Relaxed point defects in SnHfO4 (P2/c)

Each is one defect in a periodic cell, named by the atoms that it adds and removes. Nearby atoms may have rearranged, and its site needn't be the most stable one. Unless it was free, the lattice is the bulk crystal's, which may come from another functional.

One interstitial Hf atom (Hf17O64Sn16, charge +3, atomic moments summing to 0.8 μB), loosely relaxed in r2SCAN:
97
Lattice="9.657 -5.7399 0.0321 -9.657 -5.7399 -0.0321 0.2382 -5.7399 -10.467" pbc="T T T"
O -5.707 -12.085 -10.071
O -0.878 -12.089 -10.052
O -5.899 -9.191 -10.125
O -0.855 -6.338 -10.079
O -1.064 -14.951 -10.032
O 3.932 -12.044 -10.011
O -1.105 -9.227 -10.037
O 3.762 -9.197 -10.026
Sn 0.212 -16.254 -9.165
Hf -2.188 -13.362 -9.164
Hf 2.616 -13.362 -9.168
Sn -4.615 -10.471 -9.223
Sn 0.215 -10.495 -9.168
Hf -2.201 -7.61 -9.2
Sn 5.045 -10.469 -9.106
Hf 2.629 -7.608 -9.129
O 1.492 -14.951 -8.301
O 1.307 -12.088 -8.281
O 6.134 -12.086 -8.261
O -3.504 -12.045 -8.319
O -3.333 -9.198 -8.303
O 1.535 -9.227 -8.293
O 1.28 -6.338 -8.252
O 6.33 -9.19 -8.204
O -5.78 -10.835 -7.526
O -0.899 -10.839 -7.468
O -5.993 -8.034 -7.474
O -1.177 -7.984 -7.452
O -1.189 -13.715 -7.384
O 3.921 -10.883 -7.428
O 3.687 -7.984 -7.377
O -0.926 -5.074 -7.431
Sn 4.996 -6.605 -6.662
Sn 0.191 -12.435 -6.606
Hf -7.138 -9.614 -6.596
Hf -2.255 -9.603 -6.586
Hf 2.569 -9.647 -6.589
Sn -4.652 -6.776 -6.633
Sn 0.102 -6.687 -6.583
Hf 7.392 -9.599 -6.515
O 1.405 -13.78 -5.677
O -3.639 -10.842 -5.656
O -3.363 -8.017 -5.664
O 1.366 -8.049 -5.74
O 1.281 -10.887 -5.639
O 6.063 -10.896 -5.614
O 6.212 -7.927 -5.554
O 1.278 -5.223 -5.567
O -0.949 -12.04 -4.936
O -6.092 -9.287 -4.853
O -5.825 -6.53 -4.929
O 3.635 -9.362 -4.794
O -1.182 -9.247 -4.836
O 3.855 -6.478 -4.8
O -0.978 -6.372 -4.83
O -1.2 -3.456 -4.79
Sn 0.122 -10.529 -3.956
Hf -7.206 -7.693 -3.955
Hf 2.161 -7.563 -4.008
Sn -4.735 -10.436 -3.948
Hf 4.929 -8.026 -3.916
Hf -2.261 -7.692 -3.942
Sn -4.734 -5.163 -3.947
Sn 0.067 -4.788 -3.908
Hf 7.69 -7.552 -3.816
O 1.388 -9.202 -3.068
O 1.163 -12.116 -3.034
O 6.208 -9.367 -3.031
O -3.376 -9.289 -3.044
O -3.643 -6.532 -2.967
O 5.992 -6.477 -3.027
O 1.374 -3.51 -3.027
O 1.136 -6.307 -2.935
O -1.096 -10.974 -2.304
O 3.637 -7.931 -2.278
O -6.104 -8.017 -2.232
O -1.216 -8.044 -2.188
O -5.875 -5.159 -2.249
O -1.091 -5.15 -2.226
O 3.829 -5.103 -2.206
O -1.174 -2.314 -2.119
Hf -2.33 -9.616 -1.302
Hf 2.458 -9.603 -1.312
Sn -4.815 -6.777 -1.263
Sn -0.001 -6.699 -1.26
Hf -2.378 -3.91 -1.275
Hf 2.447 -3.862 -1.277
Sn 0.087 -0.95 -1.278
Sn 4.85 -6.608 -1.167
O 1.381 -7.977 -0.481
O 6.159 -7.986 -0.453
O 1.113 -10.815 -0.432
O -3.475 -8.037 -0.422
O -3.731 -5.146 -0.435
O 1.089 -5.101 -0.401
O 1.367 -2.245 -0.41
O 5.969 -5.096 -0.337

One interstitial Sn atom (Hf16O64Sn17, charge +4), loosely relaxed in r2SCAN:
97
Lattice="9.657 -5.7399 0.0321 -9.657 -5.7399 -0.0321 0.2382 -5.7399 -10.467" pbc="T T T"
O 3.763 -14.929 -10.111
O -5.702 -12.083 -10.064
O -1.115 -9.225 -10.054
O -0.859 -6.342 -10.088
O -1.064 -14.953 -10.026
O -0.889 -12.083 -10.033
O 3.922 -12.038 -10.03
O 3.758 -9.196 -10.024
Sn 0.211 -16.258 -9.166
Hf -2.19 -13.371 -9.151
Hf 2.616 -13.37 -9.18
Sn -4.615 -10.469 -9.22
Sn 0.213 -10.481 -9.168
Hf -2.205 -7.608 -9.195
Sn 5.044 -10.466 -9.109
Hf 2.63 -7.606 -9.136
O 1.488 -14.953 -8.307
O 1.317 -12.08 -8.299
O 6.127 -12.085 -8.268
O -3.499 -12.043 -8.3
O -3.33 -9.199 -8.304
O 1.541 -9.224 -8.278
O 6.321 -9.189 -8.183
O 1.283 -6.341 -8.244
O -5.78 -10.842 -7.518
O -0.885 -10.833 -7.467
O -5.996 -8.042 -7.483
O -1.175 -7.986 -7.453
O -1.198 -13.713 -7.365
O 3.921 -10.884 -7.427
O 3.697 -7.986 -7.368
O -0.923 -5.082 -7.43
Sn 4.995 -6.61 -6.656
Sn 0.217 -12.436 -6.629
Hf -7.147 -9.616 -6.602
Hf -2.254 -9.607 -6.585
Hf 2.579 -9.64 -6.596
Sn -4.654 -6.787 -6.639
Sn 0.105 -6.693 -6.58
Hf 7.395 -9.621 -6.51
O 1.406 -13.784 -5.677
O 1.378 -8.051 -5.714
O -3.365 -8.026 -5.663
O -3.648 -10.854 -5.644
O 1.31 -10.88 -5.635
O 6.061 -10.908 -5.617
O 6.233 -7.918 -5.489
O 1.288 -5.244 -5.54
O -0.919 -12.013 -4.964
O -6.101 -9.305 -4.854
O -5.829 -6.537 -4.935
O -1.179 -9.244 -4.841
O 3.845 -6.527 -4.782
O -0.973 -6.37 -4.826
O -1.191 -3.434 -4.791
O 3.671 -9.348 -4.739
Sn 0.138 -10.51 -3.965
Hf -7.206 -7.697 -3.953
Hf 2.097 -7.522 -3.974
Sn -4.735 -10.428 -3.948
Sn 4.923 -8.034 -3.914
Hf -2.264 -7.694 -3.943
Hf 7.753 -7.509 -3.857
Sn -4.739 -5.175 -3.948
Sn 0.05 -4.771 -3.899
O 6.165 -9.357 -3.088
O 1.379 -9.18 -3.066
O 1.151 -12.119 -3.042
O -3.37 -9.304 -3.043
O -3.644 -6.536 -2.964
O 6.001 -6.528 -3.045
O 1.369 -3.508 -3.022
O 1.104 -6.282 -2.909
O -1.108 -10.992 -2.332
O 3.616 -7.921 -2.335
O -6.104 -8.027 -2.233
O -1.219 -8.047 -2.187
O -5.882 -5.172 -2.247
O -1.123 -5.143 -2.23
O 3.837 -5.114 -2.219
O -1.193 -2.315 -2.149
Hf -2.324 -9.617 -1.297
Hf 2.451 -9.623 -1.314
Sn -4.815 -6.787 -1.26
Hf -2.393 -3.901 -1.269
Hf 2.444 -3.867 -1.276
Sn 0.08 -0.957 -1.283
Sn -0.027 -6.698 -1.238
Sn 4.849 -6.608 -1.17
O 1.387 -7.973 -0.499
O 6.146 -7.987 -0.462
O 1.106 -10.822 -0.437
O -3.474 -8.042 -0.414
O -3.734 -5.145 -0.437
O 1.073 -5.094 -0.402
O 1.363 -2.246 -0.41
O 5.968 -5.1 -0.344

One interstitial Sn atom (Hf16O64Sn17, charge +2), loosely relaxed in r2SCAN:
97
Lattice="9.657 -5.7399 0.0321 -9.657 -5.7399 -0.0321 0.2382 -5.7399 -10.467" pbc="T T T"
O -1.075 -14.943 -10.053
O -0.896 -12.085 -10.059
O -5.909 -9.196 -10.137
O -0.842 -6.306 -10.072
O -5.672 -12.108 -10.017
O 3.924 -12.05 -10.044
O -1.073 -9.193 -9.991
O 3.765 -9.204 -10.016
Sn 0.211 -16.208 -9.164
Hf -2.204 -13.371 -9.164
Hf 2.627 -13.37 -9.168
Sn -4.623 -10.473 -9.219
Sn 0.213 -10.513 -9.166
Hf -2.197 -7.59 -9.213
Sn 5.049 -10.472 -9.112
Hf 2.622 -7.588 -9.117
O 1.499 -14.941 -8.279
O -3.499 -12.051 -8.287
O 1.322 -12.083 -8.27
O 6.098 -12.109 -8.315
O -3.338 -9.205 -8.314
O 1.498 -9.191 -8.338
O 1.266 -6.306 -8.256
O 6.337 -9.197 -8.193
O -5.776 -10.859 -7.502
O -0.893 -10.835 -7.468
O -5.98 -8.054 -7.472
O -1.179 -13.706 -7.413
O 3.917 -10.875 -7.425
O -1.242 -7.956 -7.445
O 3.683 -7.986 -7.401
O -0.917 -5.015 -7.428
Sn 0.19 -12.459 -6.598
Hf -7.125 -9.628 -6.579
Hf -2.27 -9.619 -6.593
Hf 2.51 -9.643 -6.636
Sn -4.638 -6.78 -6.647
Sn 4.998 -6.651 -6.627
Sn 0.022 -6.641 -6.611
Hf 7.382 -9.562 -6.45
O 1.189 -8.049 -5.833
O 1.429 -13.799 -5.672
O 6.166 -10.996 -5.727
O -3.645 -10.861 -5.667
O 1.278 -10.91 -5.656
O -3.383 -8.052 -5.664
O 6.21 -7.963 -5.519
O 1.328 -5.306 -5.506
O -0.948 -12.039 -4.956
O 3.248 -9.046 -4.899
O -5.815 -6.548 -4.942
O -6.084 -9.334 -4.84
O -1.209 -9.255 -4.843
O 3.905 -6.551 -4.762
O -0.991 -6.357 -4.805
O -1.125 -3.382 -4.78
Hf 2.076 -7.49 -4.182
Sn 0.13 -10.514 -3.985
Hf -2.29 -7.702 -3.952
Sn -4.735 -5.16 -3.951
Sn -4.737 -10.525 -3.949
Sn 4.927 -8.324 -3.915
Hf -7.18 -7.702 -3.944
Sn 0.055 -4.77 -3.879
Hf 7.779 -7.477 -3.632
O 1.17 -12.105 -3.06
O -3.388 -9.336 -3.059
O 1.313 -9.132 -3.082
O 5.939 -6.553 -3.071
O -3.655 -6.547 -2.956
O 1.397 -3.517 -3.021
O 6.61 -9.04 -2.936
O 1.129 -6.302 -2.913
O -1.152 -11.061 -2.363
O 3.629 -7.964 -2.32
O -6.085 -8.053 -2.235
O -1.24 -8.063 -2.193
O -1.091 -5.172 -2.206
O 3.83 -5.122 -2.197
O -5.985 -5.261 -2.138
O -0.997 -2.314 -2.019
Hf 2.464 -9.566 -1.378
Hf -2.349 -9.629 -1.318
Sn -4.835 -6.779 -1.252
Sn -0.004 -6.72 -1.264
Hf 2.458 -3.877 -1.27
Sn 4.843 -6.651 -1.205
Hf -2.322 -3.904 -1.226
Sn 0.167 -0.9 -1.248
O 1.367 -7.965 -0.451
O 1.101 -10.754 -0.434
O -3.49 -8.053 -0.426
O 6.16 -7.986 -0.432
O -3.731 -5.135 -0.441
O 1.08 -5.095 -0.398
O 5.961 -5.12 -0.363
O 1.431 -2.216 -0.418

One interstitial Sn atom (Hf16O64Sn17, charge +3, atomic moments summing to 0.9 μB), loosely relaxed in r2SCAN:
97
Lattice="9.657 -5.7399 0.0321 -9.657 -5.7399 -0.0321 0.2382 -5.7399 -10.467" pbc="T T T"
O 3.753 -14.932 -10.109
O -0.892 -12.084 -10.053
O -0.847 -6.32 -10.08
O -1.07 -14.947 -10.042
O -5.691 -12.093 -10.047
O 3.928 -12.049 -10.033
O -1.087 -9.203 -10.013
O 3.764 -9.199 -10.019
Sn 0.212 -16.229 -9.165
Hf -2.199 -13.37 -9.163
Hf 2.624 -13.369 -9.168
Sn -4.622 -10.471 -9.22
Sn 0.213 -10.502 -9.167
Hf -2.202 -7.595 -9.205
Sn 5.048 -10.47 -9.11
Hf 2.628 -7.594 -9.125
O 1.495 -14.947 -8.29
O 1.317 -12.083 -8.278
O 6.116 -12.093 -8.285
O -3.503 -12.049 -8.297
O -3.338 -9.199 -8.311
O 1.513 -9.204 -8.318
O 1.272 -6.321 -8.252
O 6.33 -9.192 -8.188
O -5.781 -10.855 -7.511
O -0.894 -10.837 -7.467
O -5.987 -8.051 -7.473
O -1.192 -13.708 -7.393
O 3.915 -10.881 -7.429
O -1.213 -7.97 -7.449
O 3.685 -7.987 -7.385
O -0.919 -5.042 -7.426
Sn 0.196 -12.452 -6.607
Hf -7.135 -9.627 -6.586
Hf -2.265 -9.611 -6.592
Hf 2.531 -9.648 -6.628
Sn -4.649 -6.782 -6.642
Sn 0.056 -6.664 -6.599
Sn 4.997 -6.633 -6.642
Hf 7.392 -9.582 -6.478
O 1.263 -8.058 -5.788
O 1.418 -13.796 -5.675
O -3.648 -10.856 -5.662
O 6.101 -10.939 -5.666
O -3.376 -8.033 -5.662
O 1.284 -10.901 -5.648
O 6.219 -7.947 -5.504
O 1.319 -5.291 -5.517
O -0.938 -12.043 -4.95
O -5.826 -6.531 -4.937
O -6.087 -9.32 -4.846
O -1.2 -9.254 -4.841
O 3.38 -9.152 -4.831
O 3.885 -6.543 -4.766
O -0.989 -6.362 -4.818
O -1.145 -3.408 -4.788
Hf 2.086 -7.519 -4.104
Sn 0.127 -10.519 -3.975
Sn -4.735 -10.488 -3.948
Sn 4.923 -8.195 -3.917
Hf -7.194 -7.703 -3.95
Hf -2.277 -7.701 -3.947
Sn -4.738 -5.159 -3.949
Sn 0.059 -4.778 -3.89
Hf 7.76 -7.515 -3.723
O -3.383 -9.32 -3.051
O 1.332 -9.151 -3.073
O 5.959 -6.543 -3.064
O 1.173 -12.105 -3.047
O 6.467 -9.148 -2.999
O -3.645 -6.53 -2.96
O 1.387 -3.515 -3.022
O 1.123 -6.305 -2.916
O -1.136 -11.037 -2.35
O 3.625 -7.949 -2.327
O -1.231 -8.058 -2.19
O -6.095 -8.033 -2.234
O -5.916 -5.2 -2.199
O -1.098 -5.162 -2.216
O 3.834 -5.116 -2.202
O -1.074 -2.32 -2.073
Hf 2.452 -9.583 -1.35
Hf -2.336 -9.627 -1.31
Sn -4.822 -6.781 -1.255
Sn -0.01 -6.713 -1.257
Hf 2.454 -3.871 -1.271
Sn 0.131 -0.925 -1.263
Sn 4.846 -6.634 -1.189
Hf -2.344 -3.908 -1.235
O 1.379 -7.968 -0.471
O 1.105 -10.782 -0.438
O -3.483 -8.051 -0.423
O 6.159 -7.987 -0.446
O -3.728 -5.141 -0.436
O 1.081 -5.097 -0.4
O 5.967 -5.115 -0.353
O 1.401 -2.229 -0.414

One interstitial Sn atom (Hf16O64Sn17, charge +1, atomic moments summing to 0.8 μB), loosely relaxed in r2SCAN:
97
Lattice="9.657 -5.7399 0.0321 -9.657 -5.7399 -0.0321 0.2382 -5.7399 -10.467" pbc="T T T"
O -1.067 -14.936 -10.054
O 3.748 -14.929 -10.109
O -0.896 -12.08 -10.06
O -0.84 -6.303 -10.071
O -5.68 -12.106 -10.026
O 3.916 -12.039 -10.003
O -1.06 -9.19 -9.986
O 3.765 -9.196 -10.018
Sn 0.212 -16.206 -9.164
Hf -2.202 -13.37 -9.167
Hf 2.628 -13.369 -9.164
Sn -4.622 -10.469 -9.222
Sn 0.215 -10.513 -9.166
Hf -2.192 -7.587 -9.21
Sn 5.049 -10.469 -9.107
Hf 2.62 -7.586 -9.119
O 1.492 -14.936 -8.277
O 1.322 -12.079 -8.269
O 6.107 -12.108 -8.304
O -3.497 -12.047 -8.32
O -3.337 -9.2 -8.311
O 1.491 -9.189 -8.343
O 1.266 -6.305 -8.258
O 6.336 -9.189 -8.188
O -5.787 -10.861 -7.519
O -0.898 -10.84 -7.469
O -5.977 -8.054 -7.473
O -1.176 -13.708 -7.422
O 3.922 -10.873 -7.412
O -1.235 -7.957 -7.441
O 3.673 -8.001 -7.415
O -0.912 -5.015 -7.429
Sn 0.185 -12.46 -6.599
Hf -7.121 -9.631 -6.581
Hf -2.27 -9.616 -6.593
Hf 2.507 -9.644 -6.642
Sn -4.634 -6.78 -6.644
Sn 5.009 -6.659 -6.638
Sn 0.025 -6.64 -6.61
Hf 7.384 -9.565 -6.449
O 1.191 -8.05 -5.834
O 1.418 -13.801 -5.676
O 6.172 -10.995 -5.732
O -3.636 -10.858 -5.688
O 1.269 -10.914 -5.663
O -3.381 -8.049 -5.657
O 6.248 -7.972 -5.511
O 1.329 -5.305 -5.511
O -0.951 -12.044 -4.953
O -6.095 -9.307 -4.859
O 3.227 -9.074 -4.902
O -5.817 -6.548 -4.944
O -1.21 -9.252 -4.842
O 3.895 -6.552 -4.769
O -0.989 -6.358 -4.804
O -1.115 -3.391 -4.786
Hf 2.083 -7.499 -4.176
Sn 0.124 -10.518 -3.988
Hf -7.182 -7.704 -3.954
Sn -4.735 -10.51 -3.95
Sn 4.925 -8.316 -3.914
Hf -2.288 -7.701 -3.942
Sn -4.737 -5.155 -3.948
Sn 0.06 -4.775 -3.877
Hf 7.765 -7.491 -3.646
O 1.171 -12.103 -3.061
O 1.299 -9.139 -3.079
O 5.95 -6.548 -3.075
O -3.374 -9.307 -3.04
O -3.654 -6.546 -2.952
O 1.397 -3.514 -3.021
O 6.624 -9.068 -2.933
O 1.131 -6.307 -2.916
O -1.15 -11.056 -2.357
O 3.577 -7.975 -2.337
O -1.231 -8.062 -2.187
O -6.09 -8.047 -2.239
O -1.082 -5.174 -2.201
O 3.819 -5.116 -2.184
O -5.988 -5.255 -2.131
O -1 -2.313 -2.026
Hf 2.459 -9.564 -1.381
Hf -2.352 -9.633 -1.314
Sn -4.835 -6.779 -1.253
Sn 0 -6.72 -1.264
Hf 2.461 -3.876 -1.269
Sn 4.83 -6.664 -1.191
Hf -2.32 -3.902 -1.22
Sn 0.162 -0.901 -1.25
O 1.097 -10.754 -0.434
O -3.493 -8.053 -0.424
O 1.363 -7.967 -0.442
O 6.179 -8.007 -0.411
O -3.734 -5.135 -0.448
O 1.086 -5.1 -0.398
O 1.426 -2.215 -0.421
O 5.974 -5.119 -0.342

O in place of one Hf atom (Hf15O65Sn16, charge +2, atomic moments summing to 1.6 μB), loosely relaxed in r2SCAN:
96
Lattice="9.657 -5.7399 0.0321 -9.657 -5.7399 -0.0321 0.2382 -5.7399 -10.467" pbc="T T T"
O -5.668 -12.136 -10.094
O -1.124 -9.192 -10.092
O -0.92 -6.386 -10.103
O -1.155 -15.023 -10.045
O -0.783 -12.109 -10.025
O -5.873 -9.272 -10.009
O 3.726 -9.237 -10.033
O 3.488 -12.008 -9.822
Sn 0.223 -10.413 -9.261
Sn 0.164 -16.317 -9.191
Hf -2.165 -13.367 -9.179
Hf -2.242 -7.628 -9.157
Hf 2.622 -7.596 -9.155
O 2.621 -12.746 -9.084
Sn -4.572 -10.575 -9.149
Sn 5.03 -10.407 -9.043
O 1.697 -11.991 -8.391
O 1.465 -15.017 -8.333
O 6.031 -12.105 -8.286
O -3.255 -9.282 -8.292
O 1.52 -9.229 -8.274
O -3.489 -12.124 -8.237
O 6.374 -9.188 -8.213
O 1.259 -6.399 -8.244
O -1.06 -13.748 -7.453
O -5.766 -10.925 -7.49
O -0.766 -10.896 -7.508
O -0.962 -5.152 -7.468
O -1.15 -8.018 -7.446
O 3.682 -8.008 -7.418
O 3.949 -10.812 -7.347
O -5.777 -8.135 -7.242
Hf -7.131 -9.659 -6.662
Hf -2.216 -9.637 -6.553
Sn 0.142 -12.458 -6.482
Hf 2.555 -9.567 -6.508
Hf 7.439 -9.589 -6.495
Sn 0.135 -6.723 -6.539
Sn 4.986 -6.725 -6.522
Sn -4.598 -6.646 -6.515
O 1.477 -13.741 -5.734
O -3.6 -10.855 -5.669
O -3.325 -8.015 -5.701
O 1.217 -5.124 -5.655
O 1.254 -10.891 -5.627
O 6.105 -10.835 -5.583
O 1.449 -7.992 -5.62
O 6.309 -7.989 -5.648
O -6.049 -9.242 -4.904
O -1.01 -12.066 -4.844
O -1.183 -9.232 -4.808
O -5.775 -6.365 -4.837
O -1.001 -6.357 -4.844
O 3.855 -6.393 -4.799
O -1.174 -3.448 -4.807
O 3.592 -9.23 -4.748
Sn -4.75 -10.515 -3.976
Hf -7.142 -7.619 -3.995
Sn 0.099 -10.519 -3.898
Sn 4.918 -10.517 -3.893
Hf -2.327 -7.628 -3.939
Hf 2.501 -7.616 -3.875
Hf 7.338 -7.607 -3.908
Sn 0.094 -4.778 -3.948
O -3.469 -9.232 -3.063
O 1.414 -3.49 -3.089
O 1.158 -12.132 -3.039
O 1.398 -9.238 -2.96
O 6.186 -9.185 -3.033
O -3.647 -6.357 -3.028
O 1.128 -6.365 -3.037
O 6.028 -6.322 -3.006
O -1.093 -5.093 -2.257
O -1.045 -10.853 -2.202
O -6.095 -7.995 -2.247
O -1.336 -8.011 -2.176
O 3.755 -5.162 -2.206
O -5.865 -5.128 -2.221
O -1.3 -2.248 -2.194
O 3.537 -8.002 -2.1
Sn 4.887 -6.724 -1.374
Sn -0.052 -6.648 -1.36
Hf -2.43 -9.632 -1.32
Sn -4.781 -6.723 -1.333
Hf -2.426 -3.85 -1.346
Hf 2.451 -3.83 -1.334
Sn 0.025 -0.988 -1.319
Hf 2.483 -9.671 -1.205
O 1.113 -8.162 -0.684
O 1.069 -5.086 -0.487
O 1.128 -10.943 -0.375
O -3.501 -8.02 -0.423
O 6.069 -8.011 -0.385
O -3.687 -5.151 -0.406
O 1.324 -2.277 -0.423
O 5.77 -5.161 -0.333

O in place of one Hf atom (Hf15O65Sn16, charge -2), loosely relaxed in r2SCAN:
96
Lattice="9.657 -5.7399 0.0321 -9.657 -5.7399 -0.0321 0.2382 -5.7399 -10.467" pbc="T T T"
O -1.13 -14.998 -10.066
O -5.667 -12.113 -10.075
O -5.768 -9.262 -10.099
O -0.858 -6.422 -10.087
O -0.803 -12.148 -9.979
O -1.121 -9.243 -10.049
O 3.804 -9.084 -9.993
Sn 0.167 -16.294 -9.189
Hf -2.203 -13.404 -9.184
Sn -4.594 -10.528 -9.189
Sn 0.217 -10.508 -9.196
Sn 5.017 -10.517 -9.195
Hf -2.231 -7.633 -9.192
Hf 2.606 -7.576 -9.188
O 2.682 -12.849 -8.445
O 5.992 -12.185 -8.312
O -3.534 -12.132 -8.276
O -3.277 -9.262 -8.292
O 6.354 -9.264 -8.267
O 1.504 -9.235 -8.315
O 1.246 -6.401 -8.23
O 1.291 -15.09 -8.141
O 1.599 -11.965 -7.915
O -0.831 -10.887 -7.457
O -5.752 -10.816 -7.479
O -1.033 -5.198 -7.471
O -1.163 -13.731 -7.409
O 3.398 -13.506 -7.366
O 4 -10.745 -7.401
O -1.154 -8.014 -7.449
O 3.622 -7.971 -7.422
Hf -7.221 -9.627 -6.661
Hf -2.218 -9.614 -6.571
Hf 2.527 -9.633 -6.571
Sn 4.954 -6.718 -6.564
Sn 0.146 -12.5 -6.462
Hf 7.391 -9.609 -6.513
Sn 0.127 -6.715 -6.537
Sn -4.681 -6.626 -6.548
O -3.573 -10.875 -5.716
O -3.391 -7.992 -5.735
O 1.428 -8.02 -5.674
O 6.279 -7.994 -5.657
O 1.211 -10.863 -5.594
O 6.07 -10.861 -5.576
O -8.269 -8.064 -5.603
O 1.214 -5.155 -5.616
O -6.011 -9.202 -4.942
O 3.852 -6.4 -4.863
O -1.014 -12.096 -4.816
O -1.21 -9.24 -4.82
O 3.617 -9.244 -4.846
O -5.836 -6.385 -4.847
O -0.994 -6.37 -4.832
O -1.196 -3.512 -4.808
Sn -4.728 -10.511 -4.059
Hf -2.345 -7.62 -3.958
Sn 0.124 -10.517 -3.893
Sn 4.854 -10.525 -3.879
Hf -7.128 -7.726 -3.9
Hf 2.495 -7.667 -3.918
Hf 7.318 -7.64 -3.905
Sn 0.118 -4.792 -3.889
O 1.449 -9.262 -3.075
O -3.426 -9.249 -3.118
O -3.684 -6.381 -3.055
O 1.161 -12.177 -3.046
O 6.214 -9.247 -3.041
O 1.164 -6.391 -3.031
O 6.023 -6.358 -3.04
O 1.463 -3.573 -2.983
O 3.815 -5.097 -2.397
O -1.004 -10.855 -2.199
O -6.062 -8.055 -2.181
O -1.312 -7.965 -2.231
O 3.59 -7.986 -2.217
O -5.896 -5.123 -2.216
O -1.063 -5.136 -2.21
O -1.263 -2.263 -2.21
Hf -2.375 -9.591 -1.366
Sn -4.817 -6.691 -1.331
Sn 0.036 -6.729 -1.298
Sn 4.852 -6.66 -1.342
Hf -2.396 -3.86 -1.335
Sn 0.08 -1.002 -1.317
Hf 2.59 -4.033 -1.186
Hf 2.444 -9.451 -1.11
O 1.194 -8.09 -0.545
O -3.485 -7.985 -0.464
O 1.152 -10.941 -0.359
O 6.159 -7.973 -0.441
O -3.65 -5.165 -0.422
O 1.032 -5.087 -0.422
O 6.036 -5.125 -0.398
O 1.356 -2.316 -0.436
O 3.594 -5.855 0.006

O in place of one Hf atom (Hf15O65Sn16, charge -4), loosely relaxed in r2SCAN:
96
Lattice="9.657 -5.7399 0.0321 -9.657 -5.7399 -0.0321 0.2382 -5.7399 -10.467" pbc="T T T"
O 3.837 -11.61 -10.388
O 2.019 -13.827 -10.236
O -5.535 -9.317 -10.21
O -5.627 -12.113 -10.068
O -0.837 -6.409 -10.054
O -1.166 -15.018 -10.011
O -0.815 -12.143 -9.991
O -1.089 -9.253 -10.036
O 3.804 -9.085 -9.958
Sn 0.192 -16.264 -9.155
Hf -2.186 -13.396 -9.15
Sn 5.035 -10.519 -9.172
Sn -4.534 -10.556 -9.133
Sn 0.235 -10.539 -9.109
Hf -2.189 -7.638 -9.14
Hf 2.629 -7.535 -9.15
O 6.074 -12.139 -8.303
O -3.238 -9.254 -8.268
O 1.46 -9.101 -8.33
O -3.536 -12.164 -8.236
O 6.344 -9.248 -8.237
O 1.249 -6.372 -8.232
O 1.263 -15.065 -8.067
O 1.424 -11.658 -7.901
O -5.773 -10.913 -7.493
O -1.164 -13.716 -7.387
O -1.004 -10.867 -7.428
O 3.997 -10.787 -7.412
O -1.141 -7.984 -7.395
O 3.624 -8.017 -7.406
O -1.023 -5.18 -7.449
O -5.871 -8.059 -7.334
Hf 2.445 -9.742 -6.665
Hf -7.07 -9.452 -6.72
Sn -4.712 -6.698 -6.58
Sn 0.188 -12.433 -6.516
Hf -2.242 -9.593 -6.508
Hf 7.39 -9.614 -6.499
Sn 4.928 -6.751 -6.531
Sn 0.172 -6.672 -6.523
O -3.611 -10.872 -5.685
O -3.364 -7.975 -5.687
O 1.415 -8.041 -5.689
O 1.427 -13.736 -5.57
O 6.061 -10.877 -5.593
O 6.274 -8 -5.631
O 1.267 -5.131 -5.62
O 1.2 -10.841 -5.505
O 3.589 -9.27 -4.885
O -1.002 -12.1 -4.808
O -6.063 -9.259 -4.804
O -1.21 -9.234 -4.76
O -5.832 -6.394 -4.822
O 3.864 -6.44 -4.81
O -0.982 -6.347 -4.824
O -1.201 -3.497 -4.799
Sn -4.738 -10.534 -4.004
Hf 2.468 -7.718 -3.951
Hf -2.349 -7.585 -3.964
Sn 4.846 -10.521 -3.91
Hf -7.12 -7.715 -3.886
Hf 7.336 -7.628 -3.9
Sn 0.175 -4.751 -3.947
Sn 0.114 -10.527 -3.85
O 1.482 -9.293 -3.078
O -3.432 -9.244 -3.096
O -3.683 -6.362 -3.051
O 1.159 -12.175 -2.996
O 6.196 -9.232 -3.028
O 1.148 -6.385 -3.04
O 6.02 -6.366 -3.005
O 1.445 -3.544 -2.935
O 3.813 -5.094 -2.329
O -1.084 -5.04 -2.277
O -0.999 -10.827 -2.15
O -1.366 -7.903 -2.216
O 3.546 -7.946 -2.194
O -5.867 -5.104 -2.204
O -1.262 -2.222 -2.191
O -6.052 -8.035 -2.15
Sn -0.071 -6.563 -1.355
Hf -2.383 -9.554 -1.342
Sn -4.794 -6.667 -1.32
Sn 4.838 -6.659 -1.291
Hf -2.413 -3.809 -1.306
Sn 0.094 -0.985 -1.273
Hf 2.493 -9.434 -1.082
Hf 2.588 -4.004 -1.147
O 0.756 -8.28 -0.835
O -3.487 -7.979 -0.433
O 6.199 -7.934 -0.421
O -3.569 -5.198 -0.403
O 1.016 -5.075 -0.426
O 6.027 -5.096 -0.405
O 1.385 -2.288 -0.415
O 1.186 -10.926 -0.32
